Relaxed structures from a DFT study of B on C's site at the antiphase boundary on (110) in SiC (F-43m)

They can include metastable forms and reference structures, such as a clean host or a free molecule. Learned potentials proposed many of the starting structures, and made any amorphous part.

A guest at one site (BC175Si176, charge -1), relaxed in r2SCAN:
352
Lattice="6.1609 -8.7129 0 6.1609 8.7129 0 0 0 34.0665" pbc="T T T"
C 6.161 -5.239 0.645
Si 4.626 -6.33 0.676
Si 7.696 -6.331 0.676
Si 1.541 -1.972 0.671
Si 4.616 -1.971 0.665
Si 7.705 -1.971 0.665
Si 10.781 -1.972 0.671
C 3.082 -0.885 0.662
C 6.161 -0.883 0.669
C 9.24 -0.885 0.662
Si 4.619 2.383 0.675
Si 7.703 2.383 0.675
C 3.079 3.472 0.676
C 6.161 3.472 0.676
C 9.242 3.472 0.676
C 6.161 7.828 0.671
Si 6.161 -8.499 2.221
Si 3.085 -4.148 2.228
Si 6.161 -4.139 2.21
Si 9.237 -4.148 2.228
C 4.608 -3.041 2.185
C 7.713 -3.041 2.186
Si 3.082 0.2 2.215
Si 6.161 0.203 2.222
Si 9.239 0.2 2.215
C 1.557 1.272 2.189
C 4.623 1.291 2.203
C 7.698 1.291 2.203
C 10.764 1.272 2.189
Si 6.161 4.566 2.225
C 4.622 5.653 2.203
C 7.7 5.653 2.203
Si 4.603 -6.344 3.739
Si 7.718 -6.344 3.738
Si 1.54 -1.968 3.738
Si 4.62 -1.979 3.737
Si 7.702 -1.979 3.737
Si 10.781 -1.968 3.738
Si 4.625 2.385 3.739
Si 7.696 2.385 3.739
B 6.161 -5.243 3.783
C 3.082 -0.887 3.773
C 6.161 -0.889 3.773
C 9.239 -0.887 3.773
C 3.109 3.467 3.775
C 6.161 3.469 3.774
C 9.213 3.467 3.775
C 6.161 7.83 3.773
Si 6.161 -8.497 5.327
Si 3.084 -4.143 5.32
Si 9.237 -4.143 5.32
C 4.607 -3.041 5.27
C 7.715 -3.041 5.27
Si 3.084 0.201 5.334
Si 6.161 0.206 5.326
Si 9.238 0.201 5.334
C 1.558 1.268 5.27
C 4.623 1.288 5.254
C 7.698 1.288 5.254
C 10.763 1.269 5.27
Si 6.161 4.57 5.323
C 4.622 5.652 5.254
C 7.699 5.652 5.254
Si 6.161 -4.134 5.353
Si 4.627 -6.334 6.77
Si 7.695 -6.334 6.769
Si 1.541 -1.981 6.777
Si 4.619 -1.98 6.784
Si 7.703 -1.98 6.784
Si 10.781 -1.981 6.777
Si 4.618 2.374 6.772
Si 7.703 2.374 6.772
C 6.161 -5.23 6.945
C 3.084 -0.894 6.926
C 6.161 -0.888 6.915
C 9.237 -0.894 6.926
C 3.08 3.467 6.907
C 6.161 3.466 6.909
C 9.241 3.467 6.907
C 6.161 7.821 6.913
C 6.161 -4.563 8.429
C 3.078 -0.197 8.405
C 6.161 -0.199 8.4
C 9.243 -0.197 8.405
C 3.079 4.154 8.397
C 6.161 4.153 8.397
C 9.243 4.154 8.397
C 6.161 8.514 8.399
Si 4.626 -3.466 8.529
Si 7.696 -3.466 8.529
Si 1.539 0.9 8.521
Si 4.619 0.894 8.523
Si 7.702 0.894 8.523
Si 10.782 0.9 8.521
Si 4.619 5.248 8.521
Si 7.702 5.248 8.521
Si 6.161 -5.658 9.987
Si 3.079 -1.299 9.975
Si 6.161 -1.3 9.974
Si 9.242 -1.299 9.975
Si 3.078 3.056 9.972
Si 6.161 3.056 9.972
Si 9.243 3.056 9.972
Si 6.161 7.414 9.971
C 4.619 -2.38 10.057
C 7.702 -2.38 10.057
C 1.54 1.974 10.058
C 4.62 1.975 10.054
C 7.701 1.975 10.054
C 10.782 1.974 10.058
C 4.621 6.331 10.052
C 7.701 6.331 10.052
C 6.161 -4.559 11.541
C 3.08 -0.204 11.534
C 6.161 -0.203 11.532
C 9.241 -0.204 11.534
C 3.08 4.153 11.531
C 6.161 4.153 11.53
C 9.241 4.153 11.531
C 6.161 8.508 11.532
Si 4.62 -3.472 11.564
Si 7.701 -3.472 11.564
Si 1.54 0.882 11.563
Si 4.62 0.883 11.562
Si 7.701 0.883 11.562
Si 10.781 0.882 11.563
Si 4.62 5.24 11.56
Si 7.701 5.24 11.56
Si 6.161 -5.652 13.083
C 4.62 -2.384 13.102
C 7.701 -2.384 13.102
Si 3.08 -1.296 13.08
Si 6.161 -1.296 13.079
Si 9.241 -1.296 13.08
C 1.54 1.972 13.102
C 4.62 1.972 13.1
C 7.701 1.972 13.1
C 10.782 1.972 13.102
Si 3.08 3.06 13.078
Si 6.161 3.06 13.077
Si 9.242 3.06 13.078
C 4.62 6.328 13.1
C 7.701 6.328 13.1
Si 6.161 7.416 13.078
C 6.161 -4.562 14.63
Si 4.621 -3.472 14.631
Si 7.701 -3.472 14.631
C 3.08 -0.205 14.628
C 6.161 -0.205 14.627
C 9.241 -0.205 14.628
Si 1.54 0.884 14.631
Si 4.62 0.885 14.63
Si 7.701 0.885 14.63
Si 10.781 0.884 14.63
C 3.08 4.151 14.627
C 6.161 4.151 14.626
C 9.241 4.151 14.627
Si 4.62 5.241 14.629
Si 7.701 5.241 14.629
C 6.161 8.507 14.627
Si 6.161 -5.652 16.169
C 4.62 -2.384 16.171
C 7.701 -2.384 16.171
Si 3.08 -1.295 16.167
Si 6.161 -1.295 16.167
Si 9.241 -1.295 16.167
C 1.54 1.972 16.171
C 4.62 1.972 16.17
C 7.701 1.972 16.17
C 10.781 1.972 16.171
Si 3.08 3.061 16.167
Si 6.161 3.061 16.167
Si 9.241 3.061 16.167
C 4.62 6.329 16.17
C 7.701 6.329 16.17
Si 6.161 7.417 16.167
C 6.161 -4.562 17.715
Si 4.621 -3.472 17.705
Si 7.701 -3.472 17.705
C 3.08 -0.205 17.714
C 6.161 -0.205 17.714
C 9.241 -0.205 17.714
Si 1.54 0.884 17.705
Si 4.62 0.884 17.704
Si 7.701 0.884 17.705
Si 10.781 0.884 17.705
C 3.08 4.151 17.714
C 6.161 4.151 17.713
C 9.241 4.151 17.714
Si 4.62 5.241 17.704
Si 7.701 5.241 17.704
C 6.161 8.507 17.714
C 4.62 -2.384 19.24
C 7.701 -2.384 19.24
C 1.54 1.972 19.24
C 4.62 1.972 19.24
C 7.701 1.972 19.24
C 10.781 1.972 19.24
C 4.62 6.328 19.24
C 7.701 6.328 19.24
Si 6.161 -5.653 19.256
Si 3.08 -1.296 19.255
Si 6.161 -1.296 19.256
Si 9.241 -1.296 19.255
Si 3.08 3.06 19.255
Si 6.161 3.06 19.255
Si 9.241 3.06 19.255
Si 6.161 7.416 19.255
C 6.161 -4.56 20.808
Si 4.621 -3.473 20.772
Si 7.701 -3.473 20.772
C 3.08 -0.204 20.808
C 6.161 -0.204 20.808
C 9.241 -0.204 20.808
Si 1.54 0.883 20.772
Si 4.62 0.883 20.772
Si 7.701 0.883 20.772
Si 10.781 0.883 20.772
C 3.08 4.152 20.808
C 6.161 4.152 20.808
C 9.241 4.152 20.808
Si 4.62 5.24 20.772
Si 7.701 5.24 20.772
C 6.161 8.509 20.808
C 4.62 -2.382 22.285
C 7.701 -2.382 22.285
C 1.54 1.974 22.285
C 4.62 1.974 22.285
C 7.701 1.974 22.285
C 10.781 1.974 22.285
C 4.62 6.331 22.285
C 7.701 6.331 22.285
Si 6.161 -5.657 22.36
Si 3.08 -1.3 22.36
Si 6.161 -1.3 22.36
Si 9.241 -1.3 22.36
Si 3.08 3.056 22.36
Si 6.161 3.056 22.36
Si 9.241 3.056 22.36
Si 6.161 7.412 22.36
Si 4.621 -3.463 23.81
Si 7.701 -3.463 23.81
Si 1.54 0.893 23.811
Si 4.62 0.893 23.811
Si 7.701 0.893 23.811
Si 10.781 0.893 23.81
Si 4.62 5.249 23.811
Si 7.701 5.249 23.811
C 6.161 -4.558 23.938
C 3.08 -0.201 23.938
C 6.161 -0.201 23.938
C 9.241 -0.201 23.938
C 3.08 4.155 23.939
C 6.161 4.155 23.939
C 9.241 4.155 23.939
C 6.161 8.511 23.939
C 6.161 -5.246 25.423
C 3.08 -0.889 25.424
C 6.161 -0.889 25.424
C 9.241 -0.889 25.424
C 3.08 3.467 25.424
C 6.161 3.467 25.425
C 9.241 3.467 25.424
C 6.161 7.823 25.424
Si 4.621 -6.339 25.557
Si 7.701 -6.339 25.557
Si 1.54 -1.983 25.558
Si 4.621 -1.983 25.557
Si 7.701 -1.983 25.557
Si 10.781 -1.983 25.558
Si 4.621 2.374 25.558
Si 7.701 2.374 25.558
Si 6.161 -8.503 27.008
Si 3.081 -4.146 27.008
Si 6.161 -4.146 27.006
Si 9.241 -4.146 27.008
Si 3.08 0.21 27.008
Si 6.161 0.21 27.008
Si 9.241 0.21 27.008
Si 6.161 4.566 27.009
C 4.621 -3.064 27.077
C 7.701 -3.064 27.077
C 1.54 1.292 27.077
C 4.621 1.292 27.079
C 7.701 1.292 27.079
C 10.782 1.292 27.077
C 4.621 5.648 27.079
C 7.701 5.648 27.079
Si 4.621 -6.33 28.595
Si 7.701 -6.33 28.595
C 6.161 -5.243 28.55
Si 1.54 -1.973 28.596
Si 4.62 -1.973 28.595
Si 7.701 -1.973 28.595
Si 10.781 -1.973 28.596
C 3.08 -0.886 28.554
C 6.161 -0.886 28.555
C 9.241 -0.886 28.554
Si 4.62 2.383 28.597
Si 7.701 2.383 28.596
C 3.08 3.47 28.555
C 6.161 3.47 28.556
C 9.241 3.47 28.555
C 6.161 7.826 28.555
Si 6.161 -8.507 30.113
Si 3.081 -4.15 30.114
Si 6.161 -4.15 30.107
Si 9.241 -4.15 30.114
C 4.621 -3.061 30.121
C 7.701 -3.061 30.121
Si 3.08 0.207 30.112
Si 6.161 0.207 30.113
Si 9.242 0.207 30.112
C 1.54 1.294 30.121
C 4.62 1.295 30.124
C 7.701 1.295 30.124
C 10.781 1.294 30.122
Si 6.161 4.563 30.114
C 4.62 5.651 30.124
C 7.701 5.651 30.124
C 6.161 -5.24 31.637
C 3.08 -0.884 31.649
C 9.241 -0.884 31.649
Si 4.622 -6.33 31.662
Si 7.699 -6.33 31.662
Si 1.54 -1.974 31.665
Si 4.62 -1.974 31.662
Si 7.701 -1.974 31.663
Si 10.781 -1.974 31.665
C 6.161 -0.884 31.65
Si 4.62 2.383 31.665
Si 7.702 2.383 31.665
C 3.08 3.472 31.651
C 6.161 3.472 31.652
C 9.242 3.472 31.651
C 6.161 7.828 31.651
Si 6.161 -8.505 33.201
Si 3.083 -4.151 33.204
Si 6.161 -4.155 33.191
Si 9.239 -4.151 33.204
C 4.622 -3.063 33.189
C 7.7 -3.063 33.189
Si 3.077 0.208 33.199
Si 6.161 0.207 33.202
Si 9.244 0.209 33.199
C 1.539 1.296 33.191
C 4.62 1.296 33.196
C 7.701 1.296 33.195
C 10.782 1.296 33.191
Si 6.161 4.562 33.204
C 4.62 5.649 33.196
C 7.701 5.649 33.196

A guest at one site (BC175Si176, charge -1), relaxed in r2SCAN:
352
Lattice="6.1609 -8.7129 0 6.1609 8.7129 0 0 0 34.0665" pbc="T T T"
Si 4.625 -6.328 0.677
Si 7.701 -6.318 0.652
C 6.148 -5.219 0.657
Si 1.54 -1.966 0.671
Si 4.623 -1.981 0.665
Si 7.701 -1.978 0.671
Si 10.78 -1.981 0.665
C 3.098 -0.905 0.661
C 6.164 -0.888 0.676
C 9.239 -0.888 0.676
Si 4.617 2.385 0.677
Si 7.701 2.386 0.674
C 3.094 3.494 0.657
C 6.162 3.475 0.676
C 9.24 3.475 0.676
C 6.144 7.807 0.661
Si 6.144 -8.517 2.223
Si 6.16 -4.157 2.223
Si 9.242 -4.157 2.223
Si 3.081 -4.145 2.222
C 4.623 -3.062 2.206
C 7.701 -3.065 2.206
Si 3.097 0.195 2.223
Si 6.166 0.209 2.222
Si 9.236 0.209 2.222
B 1.54 1.293 2.203
C 4.65 1.293 2.206
C 7.701 1.294 2.206
C 10.752 1.293 2.206
Si 6.161 4.568 2.222
C 4.619 5.651 2.206
C 7.701 5.655 2.206
Si 4.625 -6.327 3.734
Si 1.54 -1.965 3.741
Si 4.622 -1.979 3.746
Si 7.701 -1.977 3.739
Si 10.78 -1.979 3.746
Si 4.616 2.386 3.734
Si 7.701 2.386 3.736
Si 7.701 -6.318 3.754
C 6.149 -5.222 3.796
C 3.097 -0.907 3.793
C 6.164 -0.889 3.777
C 9.239 -0.89 3.777
C 3.092 3.491 3.796
C 6.162 3.473 3.777
C 9.24 3.473 3.777
C 6.144 7.806 3.793
Si 6.166 -8.502 5.323
Si 3.081 -4.144 5.326
Si 6.157 -4.143 5.333
Si 9.246 -4.143 5.333
C 4.622 -3.065 5.268
C 7.701 -3.063 5.261
Si 3.076 0.211 5.323
Si 6.159 0.211 5.323
Si 9.243 0.211 5.323
C 1.54 1.297 5.289
C 4.62 1.293 5.254
C 7.701 1.293 5.254
C 10.782 1.293 5.254
Si 6.16 4.569 5.326
C 4.619 5.648 5.268
C 7.701 5.648 5.259
Si 4.623 -6.339 6.774
Si 7.701 -6.34 6.793
Si 1.54 -1.98 6.776
Si 4.618 -1.979 6.779
Si 7.701 -1.98 6.776
Si 10.784 -1.979 6.779
Si 4.618 2.374 6.774
Si 7.701 2.374 6.774
C 6.162 -5.246 6.919
C 3.081 -0.888 6.917
C 6.161 -0.888 6.912
C 9.242 -0.888 6.912
C 3.08 3.467 6.919
C 6.161 3.465 6.911
C 9.242 3.465 6.912
C 6.161 7.825 6.917
C 6.161 -4.557 8.404
C 3.08 -0.201 8.403
C 6.161 -0.201 8.399
C 9.242 -0.201 8.399
C 3.081 4.156 8.404
C 6.161 4.155 8.398
C 9.242 4.155 8.398
C 6.162 8.512 8.403
Si 4.621 -3.462 8.524
Si 7.701 -3.462 8.524
Si 1.54 0.896 8.533
Si 4.62 0.894 8.522
Si 7.701 0.893 8.522
Si 10.783 0.894 8.522
Si 4.62 5.251 8.524
Si 7.701 5.25 8.521
Si 6.161 -5.656 9.977
Si 3.08 -1.3 9.975
Si 6.161 -1.3 9.973
Si 9.242 -1.3 9.973
Si 3.08 3.057 9.977
Si 6.161 3.056 9.973
Si 9.242 3.056 9.973
Si 6.161 7.413 9.975
C 4.62 -2.382 10.055
C 7.701 -2.381 10.054
C 1.54 1.976 10.063
C 4.62 1.975 10.054
C 7.701 1.975 10.052
C 10.782 1.975 10.054
C 4.621 6.331 10.055
C 7.701 6.33 10.053
C 6.161 -4.56 11.533
C 3.08 -0.204 11.533
C 6.161 -0.204 11.531
C 9.242 -0.204 11.531
C 3.081 4.153 11.533
C 6.161 4.152 11.531
C 9.241 4.152 11.531
C 6.161 8.509 11.533
Si 4.621 -3.473 11.563
Si 7.701 -3.473 11.563
Si 1.54 0.883 11.567
Si 4.62 0.883 11.562
Si 7.701 0.883 11.561
Si 10.782 0.883 11.562
Si 4.621 5.24 11.563
Si 7.701 5.24 11.561
Si 6.161 -5.652 13.08
C 4.621 -2.384 13.1
C 7.701 -2.384 13.1
Si 3.08 -1.296 13.079
Si 6.161 -1.296 13.079
Si 9.242 -1.296 13.079
C 1.54 1.972 13.103
C 4.621 1.972 13.099
C 7.701 1.972 13.099
C 10.782 1.972 13.099
Si 3.08 3.06 13.08
Si 6.161 3.06 13.078
Si 9.241 3.06 13.078
C 4.621 6.329 13.1
C 7.701 6.328 13.099
Si 6.161 7.417 13.079
C 6.161 -4.561 14.627
Si 4.621 -3.472 14.63
Si 7.701 -3.472 14.63
C 3.08 -0.205 14.627
C 6.161 -0.205 14.626
C 9.241 -0.205 14.626
Si 1.54 0.885 14.632
Si 4.621 0.885 14.63
Si 7.701 0.885 14.63
Si 10.782 0.885 14.63
C 3.08 4.152 14.627
C 6.161 4.151 14.626
C 9.241 4.151 14.626
Si 4.621 5.241 14.63
Si 7.701 5.241 14.63
C 6.161 8.508 14.627
Si 6.161 -5.651 16.168
C 4.621 -2.384 16.17
C 7.701 -2.384 16.17
Si 3.08 -1.295 16.167
Si 6.161 -1.295 16.167
Si 9.241 -1.295 16.167
C 1.54 1.973 16.171
C 4.621 1.973 16.169
C 7.701 1.973 16.169
C 10.782 1.973 16.169
Si 3.08 3.062 16.168
Si 6.161 3.061 16.167
Si 9.241 3.061 16.167
C 4.621 6.329 16.17
C 7.701 6.329 16.169
Si 6.161 7.418 16.168
C 6.161 -4.561 17.713
Si 4.621 -3.472 17.705
Si 7.701 -3.472 17.705
C 3.08 -0.205 17.713
C 6.161 -0.205 17.713
C 9.241 -0.205 17.713
Si 1.54 0.885 17.705
Si 4.621 0.885 17.705
Si 7.701 0.885 17.705
Si 10.782 0.885 17.705
C 3.081 4.151 17.713
C 6.161 4.151 17.712
C 9.241 4.151 17.713
Si 4.621 5.241 17.705
Si 7.701 5.241 17.705
C 6.161 8.508 17.713
C 4.621 -2.384 19.239
C 7.701 -2.384 19.239
C 1.54 1.972 19.239
C 4.621 1.972 19.239
C 7.701 1.972 19.239
C 10.782 1.972 19.239
C 4.621 6.329 19.239
C 7.701 6.329 19.239
Si 6.161 -5.653 19.256
Si 3.08 -1.296 19.256
Si 6.161 -1.296 19.256
Si 9.241 -1.296 19.256
Si 3.08 3.06 19.256
Si 6.161 3.06 19.256
Si 9.241 3.06 19.256
Si 6.161 7.417 19.256
C 6.161 -4.56 20.807
Si 4.621 -3.473 20.772
Si 7.701 -3.473 20.772
C 3.08 -0.204 20.807
C 6.161 -0.204 20.807
C 9.241 -0.204 20.807
Si 1.54 0.883 20.772
Si 4.621 0.883 20.772
Si 7.701 0.884 20.773
Si 10.782 0.883 20.772
C 3.081 4.153 20.807
C 6.161 4.153 20.807
C 9.241 4.153 20.807
Si 4.621 5.24 20.772
Si 7.701 5.24 20.772
C 6.161 8.509 20.807
C 4.621 -2.382 22.284
C 7.701 -2.382 22.284
C 1.54 1.975 22.283
C 4.621 1.975 22.284
C 7.701 1.975 22.284
C 10.782 1.975 22.284
C 4.621 6.331 22.284
C 7.701 6.331 22.284
Si 6.161 -5.656 22.36
Si 3.08 -1.3 22.36
Si 6.161 -1.3 22.36
Si 9.242 -1.3 22.36
Si 3.08 3.057 22.36
Si 6.161 3.056 22.361
Si 9.241 3.056 22.361
Si 6.161 7.413 22.36
Si 4.621 -3.463 23.811
Si 7.701 -3.463 23.811
Si 1.54 0.894 23.809
Si 4.621 0.894 23.811
Si 7.701 0.893 23.811
Si 10.782 0.893 23.811
Si 4.621 5.25 23.811
Si 7.701 5.25 23.811
C 6.161 -4.557 23.937
C 3.08 -0.201 23.937
C 6.161 -0.201 23.938
C 9.242 -0.201 23.938
C 3.081 4.156 23.937
C 6.161 4.155 23.938
C 9.242 4.155 23.938
C 6.161 8.512 23.937
C 6.161 -5.245 25.423
C 3.081 -0.889 25.423
C 6.161 -0.889 25.424
C 9.241 -0.889 25.424
C 3.081 3.468 25.422
C 6.161 3.467 25.424
C 9.242 3.467 25.424
C 6.161 7.824 25.423
Si 4.621 -6.339 25.558
Si 7.701 -6.338 25.554
Si 1.54 -1.982 25.557
Si 4.621 -1.982 25.557
Si 7.701 -1.982 25.558
Si 10.782 -1.982 25.557
Si 4.621 2.374 25.558
Si 7.701 2.374 25.558
Si 6.161 -8.503 27.007
Si 3.081 -4.146 27.009
Si 6.161 -4.145 27.007
Si 9.242 -4.145 27.007
Si 3.08 0.21 27.007
Si 6.161 0.211 27.009
Si 9.242 0.211 27.009
Si 6.161 4.567 27.009
C 4.621 -3.064 27.077
C 7.701 -3.063 27.077
C 1.54 1.293 27.072
C 4.621 1.293 27.078
C 7.701 1.293 27.079
C 10.782 1.293 27.078
C 4.621 5.649 27.077
C 7.701 5.649 27.077
Si 4.621 -6.329 28.597
Si 7.701 -6.329 28.589
C 6.161 -5.241 28.552
Si 1.54 -1.973 28.596
Si 4.62 -1.973 28.595
Si 7.701 -1.972 28.596
Si 10.782 -1.973 28.595
C 3.081 -0.886 28.552
C 6.161 -0.885 28.555
C 9.242 -0.885 28.555
Si 4.62 2.384 28.597
Si 7.701 2.384 28.597
C 3.081 3.471 28.552
C 6.161 3.471 28.555
C 9.242 3.47 28.555
C 6.161 7.827 28.552
Si 6.163 -8.505 30.111
Si 3.081 -4.149 30.115
Si 6.161 -4.149 30.112
Si 9.242 -4.149 30.112
C 4.621 -3.061 30.122
C 7.701 -3.06 30.123
Si 3.079 0.208 30.111
Si 6.16 0.208 30.115
Si 9.242 0.208 30.115
C 1.54 1.296 30.108
C 4.62 1.295 30.124
C 7.701 1.295 30.125
C 10.782 1.295 30.124
Si 6.161 4.564 30.115
C 4.621 5.652 30.122
C 7.701 5.651 30.124
C 6.162 -5.241 31.645
C 3.08 -0.882 31.647
C 3.08 3.472 31.645
C 6.162 7.831 31.647
Si 4.623 -6.33 31.666
Si 7.701 -6.334 31.651
Si 1.54 -1.971 31.664
Si 4.618 -1.971 31.662
Si 7.701 -1.972 31.665
Si 10.785 -1.971 31.662
C 6.161 -0.882 31.652
C 9.242 -0.882 31.652
Si 4.618 2.382 31.666
Si 7.701 2.383 31.666
C 6.161 3.471 31.652
C 9.242 3.471 31.652
Si 6.166 -8.506 33.205
Si 3.081 -4.148 33.201
Si 6.156 -4.147 33.195
Si 9.246 -4.147 33.195
C 4.622 -3.062 33.185
C 7.701 -3.061 33.192
Si 3.075 0.206 33.205
Si 6.159 0.206 33.205
Si 9.243 0.206 33.205
C 1.54 1.297 33.163
C 4.62 1.295 33.199
C 7.701 1.295 33.199
C 10.782 1.295 33.199
Si 6.161 4.565 33.201
C 4.62 5.651 33.185
C 7.701 5.651 33.194
